Relaxed surfaces of BiCs3Te3 (P213)

Miller indices refer to the conventional cell with roughly a = 11.1 Å. A slab's termination, or an adsorbate's site, needn't be the most stable one. Unless it was free, the lattice is the bulk crystal's, which may come from another functional.

A (100) slab (4 Bi, 12 Cs and 12 Te atoms), relaxed in r2SCAN+rVV10:
28
Lattice="11.1228 0 0 0 11.1228 0 0 0 26.6646" pbc="T T F"
Cs 1.162 0.74 8.159
Te 2.808 4.168 8.17
Cs 10.23 5.048 8.354
Te 10.844 8.541 9.404
Cs 3.604 7.57 9.895
Bi 8.099 8.813 10.254
Te 7.163 6.094 10.354
Te 4.012 0.523 10.54
Bi 2.94 3.214 10.828
Te 0.107 2.743 11.369
Cs 7.349 2.192 11.719
Cs 10.361 6.281 12.588
Cs 0.865 10.362 12.565
Te 8.327 9.626 13.02
Te 2.766 7.058 13.644
Cs 6.426 6.322 14.1
Cs 4.799 10.403 14.077
Cs 1.787 3.37 14.945
Te 5.669 2.819 15.295
Bi 8.501 2.348 15.836
Te 9.573 5.038 16.125
Te 1.602 10.59 16.31
Bi 2.538 7.871 16.411
Cs 9.165 9.114 16.769
Te 5.282 8.143 17.261
Cs 4.669 0.513 18.31
Te 8.369 1.393 18.495
Cs 6.723 4.822 18.506

A (110) slab (8 Bi, 24 Cs and 24 Te atoms), relaxed in r2SCAN+rVV10:
56
Lattice="11.1228 0 0 0 15.73 0 0 0 31.5333" pbc="T T F"
Te 6.91 2.88 8.325
Cs 3.364 3.786 9.027
Te 5.817 12.485 9.024
Te 10.858 4.721 9.075
Cs 10.118 1.113 9.412
Bi 8.547 11.726 9.399
Cs 5.018 8.865 9.586
Bi 8.169 4.67 10.12
Cs 2.156 12.974 10.221
Cs 0.709 7.856 10.792
Te 8.392 9.231 10.848
Cs 6.339 0.075 10.864
Te 2.567 0.807 11.276
Te 9.581 13.586 11.381
Te 4.057 6.157 12.023
Te 8.392 3.006 12.528
Cs 0.834 3.927 12.669
Te 2.905 10.363 12.783
Cs 6.359 11.852 12.776
Cs 4.848 2.888 13.766
Cs 7.616 6.686 13.823
Cs 10.362 10.719 13.773
Bi 2.354 15.277 13.875
Bi 3.182 7.864 14.188
Te 0.441 7.095 14.629
Te 5.113 14.848 14.589
Cs 9.122 0.049 14.907
Te 1.58 1.723 15.58
Te 7.141 10.075 15.953
Cs 3.561 11.749 16.626
Te 6.003 4.702 16.905
Te 10.675 12.68 16.944
Bi 8.744 3.933 17.345
Cs 2.054 5.112 17.711
Bi 7.916 12.25 17.658
Cs 4.801 1.079 17.761
Cs 10.41 8.909 17.768
Te 8.466 1.434 18.75
Cs 0.798 15.676 18.757
Cs 6.396 7.871 18.865
Te 2.83 8.792 19.006
Te 9.618 5.641 19.511
Te 4.02 13.942 20.152
Te 8.128 10.99 20.257
Te 2.83 2.566 20.685
Cs 6.27 3.941 20.741
Cs 0.777 11.723 20.669
Cs 7.717 14.554 21.312
Bi 2.608 7.128 21.413
Cs 10.579 2.932 21.947
Bi 2.985 0.071 22.135
Cs 4.557 10.684 22.121
Te 5.297 7.076 22.458
Cs 8.926 8.011 22.506
Te 0.255 15.043 22.509
Te 1.348 8.917 23.209

A (210) slab (12 Bi, 36 Cs and 36 Te atoms), relaxed in r2SCAN+rVV10:
84
Lattice="11.1228 0 0 0 24.8713 0 0 0 33.201" pbc="T T F"
Te 1.843 22.266 8.351
Cs 5.039 6.029 9.242
Te 5.833 9.7 9.819
Cs 0.775 4.718 9.856
Bi 8.579 8.934 9.868
Cs 0.54 0.133 10.355
Te 8.497 6.083 10.405
Te 3.855 2.583 10.502
Bi 1.91 20.548 10.576
Cs 4.609 23.631 10.64
Te 4.714 19.956 10.915
Cs 8.582 19.766 11.185
Cs 2.266 9.889 11.267
Te 7.195 15.909 11.404
Cs 10.356 13.793 11.784
Te 9.624 10.02 12.346
Cs 3.654 16.741 12.405
Cs 7.383 2.921 12.519
Te 2.947 6.393 12.561
Cs 6.462 12.369 12.633
Te 11.028 17.285 12.779
Te 1.252 22.4 12.789
Te 0.234 2.796 13.089
Bi 3.016 3.536 13.077
Cs 6.406 7.92 13.127
Te 2.723 12.992 13.397
Cs 10.433 6.539 13.702
Bi 8.377 16.77 13.829
Te 6.243 24.544 14.143
Cs 4.587 21.111 14.45
Bi 8.92 23.356 14.493
Te 8.294 20.598 15.108
Bi 2.509 10.841 15.293
Te 8.624 14.298 15.372
Cs 0.819 19.741 15.424
Cs 2.217 24.832 15.437
Te 7.242 5.207 15.533
Te 5.27 10.2 15.832
Cs 1.019 15.497 15.961
Te 4.215 17.77 16.192
Cs 4.986 14.056 16.413
Cs 9.239 10.784 16.519
Cs 3.677 6.626 16.682
Cs 10.547 3.354 16.788
Te 9.776 24.511 17.009
Cs 6.58 1.913 17.24
Te 10.831 7.21 17.369
Te 1.681 12.203 17.668
Te 3.063 3.112 17.829
Cs 7.779 17.45 17.764
Cs 6.38 22.54 17.778
Bi 8.07 6.569 17.908
Te 2.733 21.683 18.093
Bi 3.358 18.926 18.708
Cs 10.149 21.17 18.751
Te 0.682 17.737 19.058
Bi 2.815 0.64 19.372
Cs 4.872 10.87 19.499
Te 8.284 4.418 19.804
Cs 0.844 9.49 20.075
Bi 8.577 13.874 20.124
Te 5.795 14.614 20.112
Te 5.466 0.125 20.422
Te 6.813 19.881 20.412
Cs 0.901 5.04 20.568
Te 8.509 11.017 20.64
Cs 1.822 14.489 20.682
Cs 9.215 0.669 20.796
Te 4.063 7.39 20.855
Cs 4.795 3.617 21.417
Te 1.634 1.5 21.797
Cs 7.827 7.52 21.934
Cs 3.021 22.515 22.016
Te 10.276 22.325 22.287
Cs 10.17 18.65 22.561
Bi 7.471 21.733 22.625
Te 9.417 14.827 22.699
Te 2.936 11.327 22.796
Cs 6.101 17.277 22.846
Bi 3.017 8.475 23.333
Cs 6.337 12.692 23.345
Te 0.271 7.71 23.382
Cs 10.6 11.38 23.959
Te 7.404 20.015 24.85

A (201) slab (12 Bi, 36 Cs and 36 Te atoms), relaxed in r2SCAN+rVV10 with the first 48 atoms held:
84
Lattice="11.1228 0 0 0 24.8713 0 0 0 33.5657" pbc="T T F"
Cs 4.688 21.068 12.662
Te 9.613 0.874 12.855
Te 0.419 10.634 12.95
Te 7.071 14.059 13.229
Te 10.704 16.745 13.164
Cs 3.539 15.827 13.278
Cs 4.82 6.467 13.384
Te 8.353 21.435 13.353
Cs 0.741 20.228 14.047
Bi 7.982 16.649 14.135
Bi 2.421 3.248 14.457
Cs 6.303 24.54 14.545
Cs 10.382 13.43 15.208
Te 2.792 23.333 15.239
Cs 9.101 4.07 15.314
Te 5.142 3.152 15.427
Te 1.51 5.838 15.362
Te 5.98 9.263 15.641
Te 4.051 19.023 15.737
Cs 10.25 23.7 15.93
Bi 8.702 8.544 16.3
Cs 2.022 9.723 16.444
Te 2.769 13.599 16.589
Cs 6.435 12.826 16.711
Cs 0.873 17.019 16.855
Te 8.331 16.247 16.976
Cs 7.583 20.123 17.122
Bi 3.141 21.302 17.266
Cs 4.688 6.146 17.636
Te 9.613 10.822 17.829
Te 0.419 20.582 17.924
Te 10.704 1.822 18.139
Te 7.071 24.008 18.204
Cs 3.539 0.904 18.252
Te 8.353 6.512 18.327
Cs 4.82 16.416 18.358
Cs 0.741 5.306 19.021
Bi 7.982 1.727 19.109
Bi 2.421 13.196 19.431
Cs 6.303 9.617 19.519
Te 2.792 8.411 20.213
Cs 10.382 23.378 20.182
Cs 9.101 14.018 20.288
Te 1.51 15.786 20.336
Te 5.142 13.101 20.401
Te 5.98 19.212 20.616
Te 4.051 4.1 20.711
Cs 10.25 8.777 20.904
Te 6.984 4.731 8.32
Te 10.842 6.944 8.388
Cs 3.501 6.096 8.589
Cs 1.201 10.41 8.899
Bi 8.156 7.043 9.447
Cs 10.22 3.533 9.933
Te 2.762 13.457 10.436
Te 4.159 9.204 10.792
Te 5.79 24.125 10.791
Cs 10.163 13.88 10.961
Bi 8.524 23.492 11.35
Cs 6.426 2.924 11.607
Te 2.689 3.698 11.606
Cs 2.121 0.025 11.804
Cs 0.917 7.13 11.957
Te 8.439 6.264 12.259
Cs 7.605 10.116 12.3
Bi 3.163 11.428 12.385
Bi 8.724 18.417 21.181
Cs 2.043 19.73 21.265
Te 2.877 23.582 21.307
Cs 6.478 22.715 21.609
Cs 7.682 4.95 21.762
Te 8.25 1.276 21.96
Cs 0.864 2.05 21.959
Bi 2.962 6.353 22.216
Cs 4.602 15.966 22.605
Te 0.228 5.721 22.774
Te 9.72 20.641 22.774
Te 8.323 16.388 23.129
Cs 4.659 1.442 23.633
Bi 2.594 22.802 24.119
Cs 6.762 19.435 24.667
Cs 9.063 23.75 24.977
Te 1.422 0.243 25.246
Te 5.281 22.902 25.178

A (111) slab (8 Bi, 24 Cs and 24 Te atoms), relaxed in r2SCAN+rVV10 with the first 21 atoms held:
56
Lattice="15.73 0 0 7.865 13.6226 0 0 0 27.8004" pbc="T T F"
Cs 14.682 3.936 11.477
Cs 20.711 10.747 11.477
Cs 11.797 12.562 11.477
Te 12.569 0.778 12.39
Te 2.255 2.348 12.39
Te 8.771 10.496 12.39
Cs 18.59 6.192 13.072
Cs 11.797 8.05 13.072
Cs 16.803 13.003 13.072
Cs 7.865 4.541 13.189
Cs 5.167 1.558 14.612
Cs 11.797 3.696 14.612
Te 14.959 6.015 14.618
Cs 6.63 8.369 14.612
Te 18.772 9.947 14.618
Te 13.459 11.283 14.618
Cs 0 0 14.824
Te 8.756 2.089 16.098
Te 5.297 4.995 16.098
Te 9.543 6.538 16.098
Cs 15.73 9.082 16.628
Cs 13.273 6.159 8.144
Cs 19.489 8.415 8.144
Cs 14.428 12.67 8.144
Te 3.367 1.164 8.212
Te 13.038 2.334 8.212
Te 7.19 10.124 8.212
Cs 7.865 4.541 8.795
Cs 0 0 9.668
Te 16.67 6.648 9.806
Te 13.152 9.485 9.806
Te 17.368 11.113 9.806
Bi 11.119 2.09 10.233
Bi 4.115 2.948 10.233
Bi 8.36 8.584 10.233
Bi 15.73 9.082 11.019
Te 6.661 1.703 11.055
Te 10.925 4.917 11.055
Te 6.009 7.003 11.055
Bi 16.278 4.208 16.395
Bi 11.235 11.044 16.395
Bi 19.677 11.993 16.395
Bi 7.865 4.541 17.307
Te 2.99 0.127 17.41
Te 14.125 2.525 17.41
Te 6.48 10.97 17.41
Cs 13.011 6.175 17.958
Cs 19.607 8.181 17.958
Cs 14.572 12.889 17.958
Te 16.697 5.834 18.748
Te 12.434 9.868 18.748
Te 18.059 11.543 18.748
Cs 11.003 1.504 18.969
Cs 3.666 3.341 18.969
Cs 8.926 8.777 18.969
Cs 0 0 19.539

A (310) slab (12 Bi, 36 Cs and 36 Te atoms), relaxed in r2SCAN+rVV10 with the first 39 atoms held:
84
Lattice="11.1228 0 0 0 35.1733 0 0 0 30.0907" pbc="T T F"
Cs 4.82 7.856 12.445
Te 4.051 11.553 12.436
Cs 10.25 25.276 12.362
Te 10.704 1.209 12.523
Te 8.353 14.944 12.455
Bi 8.702 17.814 12.458
Te 5.98 18.789 12.501
Te 2.769 31.736 12.72
Bi 7.982 0.455 13.142
Te 1.51 6.012 13.399
Cs 2.022 18.546 13.394
Cs 7.583 11.351 14.193
Te 7.071 23.885 14.187
Bi 2.421 29.442 14.445
Te 8.331 33.335 14.866
Te 0.419 11.109 15.085
Bi 3.141 12.083 15.128
Te 2.792 14.953 15.131
Cs 10.382 22.041 15.141
Te 5.142 28.688 15.064
Cs 4.688 4.622 15.225
Te 9.613 18.344 15.151
Cs 0.873 33.967 15.327
Cs 6.303 16.297 15.494
Cs 3.539 25.101 15.471
Cs 0.741 3.049 15.61
Cs 9.101 29.417 15.632
Cs 6.435 20.552 15.777
Cs 10.25 14.724 15.879
Te 4.051 1.001 15.953
Te 8.353 4.392 15.972
Bi 8.702 7.262 15.976
Te 5.98 8.237 16.019
Te 10.704 25.83 16.04
Cs 4.82 32.477 15.962
Te 2.769 21.184 16.237
Bi 7.982 25.077 16.659
Cs 2.022 7.994 16.911
Te 1.51 30.633 16.916
Cs 4.926 25.231 8.083
Cs 0.662 23.403 8.445
Bi 8.504 28.137 8.886
Te 5.747 28.853 8.908
Te 3.964 21.647 9.041
Te 8.483 25.241 9.027
Te 2.863 7.181 9.303
Cs 2.175 28.799 10.417
Te 7.051 34.575 10.714
Cs 7.404 21.929 10.843
Bi 2.599 4.879 10.882
Cs 10.343 32.767 11.334
Te 2.781 25.196 11.388
Cs 4.884 15.266 11.54
Te 0.212 21.408 11.52
Te 9.553 28.923 11.487
Te 5.283 4.153 11.607
Bi 2.991 22.312 11.619
Cs 0.934 9.183 11.666
Cs 3.638 0.642 11.94
Cs 9.09 4.461 11.959
Cs 6.262 26.784 12.028
Cs 6.397 31.104 12.027
Cs 0.752 13.62 12.173
Cs 7.783 0.876 17.237
Te 6.999 13.166 17.438
Bi 2.467 18.883 17.958
Te 8.19 22.76 18.378
Te 0.334 0.811 18.649
Bi 3.054 1.635 18.602
Te 2.892 4.562 18.606
Te 5.236 18.199 18.633
Te 9.55 7.833 18.665
Cs 6.387 5.698 18.948
Cs 0.632 23.466 18.886
Cs 10.421 11.603 18.951
Cs 3.49 14.935 19.05
Cs 9.208 18.799 19.069
Cs 6.423 10.131 19.37
Te 10.671 15.288 19.489
Cs 10.549 4.285 19.597
Bi 7.895 14.594 19.895
Cs 4.863 21.627 19.903
Te 1.488 20.065 20.335
Te 7.981 12.461 21.714

A (221) slab (12 Bi, 36 Cs and 36 Te atoms), relaxed in r2SCAN+rVV10 with the first 33 atoms held:
84
Lattice="15.73 0 0 7.865 23.595 0 0 0 29.2813" pbc="T T F"
Te 18.772 13.806 12.261
Te 12.569 4.377 12.613
Bi 15.73 22.454 12.649
Cs 12.846 0.612 12.729
Cs 6.63 12.285 12.685
Te 21.933 20.527 13.208
Te 14.959 10.021 13.332
Bi 19.662 16.239 13.543
Te 0.907 0.619 13.676
Cs 8.938 3.217 13.65
Bi 11.288 15.39 13.783
Te 10.891 18.253 13.851
Cs 11.797 7.789 13.957
Cs 15.73 13.52 14.431
Cs 5.167 5.731 14.539
Te 9.543 10.928 14.614
Te 6.501 15.483 14.634
Cs 14.682 17.653 14.583
Te 5.297 9.444 15.033
Cs 11.797 22.046 14.998
Cs 15.73 4.29 15.168
Cs 18.59 20.258 15.504
Te 5.594 1.983 15.605
Bi 16.239 8.836 15.637
Te 8.756 6.647 15.824
Cs 19.662 12.846 15.943
Te 17.985 16.374 15.894
Te 10.907 0.697 15.969
Cs 7.865 18.701 16.065
Te 12.569 14.863 16.321
Bi 7.865 9.346 16.357
Cs 12.846 11.099 16.437
Cs 22.36 22.772 16.393
Te 12.711 4.416 8.219
Te 3.203 3.592 8.543
Cs 15.743 21.501 8.733
Cs 6.707 2.242 8.799
Te 23.204 22.652 9.59
Bi 4.016 5.85 9.996
Cs 19.863 21.106 10.221
Cs 15.57 2.82 10.269
Bi 10.967 5.124 10.273
Cs 14.617 6.921 10.339
Te 11.066 8.082 10.274
Te 9.487 0.429 10.847
Cs 13.072 18.749 10.899
Te 6.542 4.973 11.143
Te 13.226 22.521 11.204
Cs 12.013 11.424 11.461
Cs 7.853 17.61 11.719
Te 13.312 15.055 11.831
Te 16.651 19.777 11.947
Cs 18.485 9.647 12.148
Bi 8.559 21.849 12.053
Cs 3.861 2.33 12.157
Te 2.129 5.91 12.227
Cs 7.959 8.132 12.275
Te 14.811 20.541 16.901
Te 14.113 7.47 16.957
Cs 8.966 14.059 17.048
Bi 11.756 3.175 17.13
Bi 3.321 2.211 17.354
Te 2.964 5.07 17.518
Te 16.571 11.077 17.462
Cs 11.805 18.191 17.951
Cs 7.827 0.382 18.195
Te 14.3 2.582 18.307
Te 9.614 21.27 18.424
Cs 6.574 4.481 18.489
Cs 15.638 14.741 18.563
Te 20.988 20.176 18.696
Cs 11.105 6.708 18.867
Cs 20.33 16.677 18.941
Bi 16.471 19.369 19.036
Cs 16.91 7.56 19.418
Te 8.345 16.926 19.379
Te 10.068 3.309 19.472
Cs 11.802 -0.002 19.886
Te 4.528 1.614 19.891
Bi 7.77 19.681 19.996
Cs 0.978 0.814 20.429
Te 14.598 17.698 20.414
Cs 13.074 21.328 20.451
Te 16.754 21.478 20.89
